Relaxed structures: P42/mnm MoO2(001) on R3m InSe(0001)

3 cells of MoO2(001) on 5 of InSe(0001), with [110] along [10-10]; the film is strained by +0.3% and −3.5% in the plane and +2.1% along its normal. The learned potential PET-MAD placed the film on the substrate, for up to three pairs of terminations. DFT then relaxed up to 6 Å on each side of the interface, with the rest of the substrate held and the rest of the film rigid, and the same atoms of each slab alone.

The interface (30 In, 27 Mo, 54 O and 30 Se atoms), relaxed in r2SCAN+rVV10:
141
Lattice="0 6.9663 0 -10.055 -3.4832 0 0 0 50.4" pbc="T T F"
Se -10.05 -3.477 7.327
Se -8.039 0.006 7.327
Se -4.017 0.006 7.327
Se -6.028 3.489 7.327
Se -2.006 3.489 7.327
In -10.05 -1.155 8.6
In -6.028 -1.155 8.6
In -8.039 2.328 8.6
In -4.017 2.328 8.6
In -2.006 5.812 8.6
In -6.033 -1.161 11.395
In -8.044 2.322 11.395
In -4.022 2.322 11.395
In 0 2.322 11.395
In -2.011 5.805 11.395
Se -8.044 0 12.666
Se -4.022 0 12.666
Se 0 0 12.666
Se -6.033 3.483 12.666
Se -2.011 3.483 12.666
Se -6.033 -1.161 15.77
Se -8.044 2.322 15.77
Se -4.022 2.322 15.77
Se 0 2.322 15.77
Se -2.011 5.805 15.77
In -8.044 -2.322 17.04
In -6.033 1.161 17.04
In -2.011 1.161 17.04
In -4.022 4.644 17.04
In 0 4.644 17.04
In -8.044 -2.322 19.828
In -6.033 1.161 19.828
In -2.011 1.161 19.828
In -4.022 4.644 19.828
In 0 4.644 19.828
Se -6.033 -1.161 21.098
Se -8.044 2.322 21.098
Se -4.022 2.322 21.098
Se 0 2.322 21.098
Se -2.011 5.805 21.098
Se -8.044 -2.322 24.202
Se -6.033 1.161 24.202
Se -2.011 1.161 24.202
Se -4.022 4.644 24.202
Se 0 4.644 24.202
In -4.022 0.004 25.418
In -8.034 0.003 25.494
In -0.01 0.004 25.494
In -6.039 3.476 25.463
In -2.005 3.476 25.462
In -4.017 0.038 28.156
In -7.869 0.126 28.319
In -0.158 0.134 28.318
In -5.95 3.458 28.257
In -2.086 3.461 28.256
Se -8.045 -2.281 29.438
Se -10.038 1.205 29.427
Se -4.019 4.744 29.485
Se -5.812 1.228 29.674
Se -2.217 1.23 29.671
Mo -4.002 1.266 31.853
O -3.987 -0.58 32.031
O -7.289 -0.329 31.993
O -7.248 2.836 32.005
O -0.719 2.826 31.997
O -4.017 3.106 32.038
O -0.737 6.634 31.992
Mo -7.34 -2.23 32.059
Mo -0.657 4.729 32.056
O -8.87 -2.256 33.249
Mo -0.758 1.246 33.227
O -9.182 1.273 33.245
Mo -7.24 1.251 33.234
O -2.104 4.714 33.328
O -5.896 4.761 33.335
O -5.343 1.238 33.412
O -2.655 1.276 33.407
Mo -4 4.745 33.384
Mo -7.393 -2.23 34.572
O -7.394 -0.282 34.628
O -7.33 2.789 34.63
O -0.604 2.785 34.621
Mo -0.606 4.732 34.563
O -0.67 6.681 34.63
O -3.964 -0.68 34.712
O -4.03 3.199 34.711
Mo -3.998 1.26 34.869
Mo -7.378 1.253 35.86
Mo -0.621 1.252 35.856
Mo -3.998 4.741 35.942
O -2.059 4.696 36.004
O -5.934 4.782 36.006
O -8.791 -2.277 36.074
O -5.522 1.204 36.138
O -9.266 1.305 36.071
O -2.474 1.307 36.14
Mo -7.35 -2.229 37.409
O -3.938 -0.717 37.407
O -7.412 -0.256 37.408
Mo -3.999 1.255 37.409
O -7.289 2.767 37.407
O -0.586 2.767 37.407
O -4.06 3.228 37.408
Mo -0.647 4.738 37.409
O -0.708 6.711 37.408
O -8.775 -2.268 38.815
O -5.423 1.215 38.815
O -9.278 1.293 38.816
O -2.575 1.293 38.816
O -2.072 4.698 38.815
O -5.927 4.777 38.816
Mo -7.35 1.253 39.018
Mo -0.646 1.253 39.018
Mo -3.998 4.737 39.018
Mo -7.349 -2.231 40.284
O -3.966 -0.708 40.279
O -7.385 -0.268 40.279
Mo -3.997 1.252 40.284
O -7.317 2.775 40.279
O -0.614 2.775 40.279
O -4.033 3.215 40.279
Mo -0.646 4.735 40.284
O -0.682 6.698 40.279
O -8.823 -2.265 41.563
O -5.472 1.219 41.563
O -9.23 1.286 41.567
Mo -7.349 1.251 41.623
O -2.526 1.286 41.567
Mo -0.646 1.251 41.623
Mo -3.998 4.734 41.623
O -2.12 4.702 41.563
O -5.878 4.77 41.567
Mo -7.351 -2.23 42.782
Mo -4 1.253 42.782
Mo -0.648 4.736 42.782
O -3.979 -0.589 43.007
O -7.371 -0.385 43.007
O -7.331 2.894 43.007
O -0.628 2.894 43.007
O -4.019 3.099 43.007
O -0.667 6.582 43.007

The strained slab of P42/mnm MoO2(001) alone (27 Mo and 54 O atoms), relaxed in r2SCAN+rVV10:
81
Lattice="0 6.9663 0 -10.055 -3.4832 0 0 0 25.6" pbc="T T F"
O -3.952 -0.719 7.322
O -7.36 -0.486 7.322
O -7.303 2.764 7.322
O -0.598 2.764 7.323
O -4.008 2.998 7.322
O -0.655 6.481 7.322
Mo -7.331 -2.344 7.462
Mo -3.98 1.139 7.462
Mo -0.628 4.622 7.462
O -8.793 -2.386 8.681
Mo -7.331 1.139 8.69
O -5.442 1.097 8.68
Mo -0.627 1.139 8.69
O -9.22 1.181 8.68
O -2.517 1.181 8.68
Mo -3.979 4.622 8.69
O -2.09 4.58 8.68
O -5.868 4.665 8.68
Mo -7.331 -2.344 10.049
O -3.935 -0.812 9.996
O -7.375 -0.393 9.996
Mo -3.979 1.139 10.048
O -7.287 2.671 9.996
O -0.583 2.671 9.996
O -4.024 3.09 9.996
Mo -0.627 4.622 10.048
O -0.672 6.574 9.996
Mo -7.331 1.139 11.258
Mo -0.627 1.139 11.258
Mo -3.979 4.622 11.258
O -8.793 -2.401 11.398
O -5.441 1.082 11.398
O -9.22 1.197 11.398
O -2.517 1.197 11.398
O -2.089 4.565 11.398
O -5.869 4.68 11.398
Mo -7.33 -2.345 12.75
O -3.918 -0.833 12.748
O -7.392 -0.372 12.749
Mo -3.979 1.139 12.75
O -7.269 2.651 12.748
O -0.566 2.651 12.748
O -4.04 3.112 12.749
Mo -0.627 4.622 12.75
O -0.688 6.595 12.749
O -8.755 -2.384 14.156
O -5.403 1.099 14.156
O -9.259 1.178 14.157
O -2.555 1.178 14.157
O -2.052 4.582 14.156
O -5.907 4.661 14.157
Mo -7.33 1.137 14.359
Mo -0.626 1.137 14.359
Mo -3.978 4.621 14.359
Mo -7.329 -2.347 15.625
O -3.946 -0.824 15.621
O -7.365 -0.384 15.62
Mo -3.977 1.136 15.625
O -7.297 2.659 15.621
O -0.594 2.659 15.621
O -4.013 3.099 15.62
Mo -0.626 4.62 15.625
O -0.662 6.582 15.62
O -8.803 -2.381 16.904
O -5.452 1.103 16.904
O -9.21 1.171 16.908
O -2.506 1.171 16.908
O -2.1 4.586 16.904
O -5.858 4.654 16.908
Mo -7.329 1.135 16.964
Mo -0.626 1.135 16.964
Mo -3.978 4.618 16.964
Mo -7.332 -2.346 18.123
Mo -3.98 1.137 18.123
Mo -0.628 4.62 18.123
O -3.959 -0.705 18.349
O -7.351 -0.5 18.348
O -7.311 2.778 18.349
O -0.608 2.778 18.349
O -3.999 2.983 18.348
O -0.647 6.466 18.348
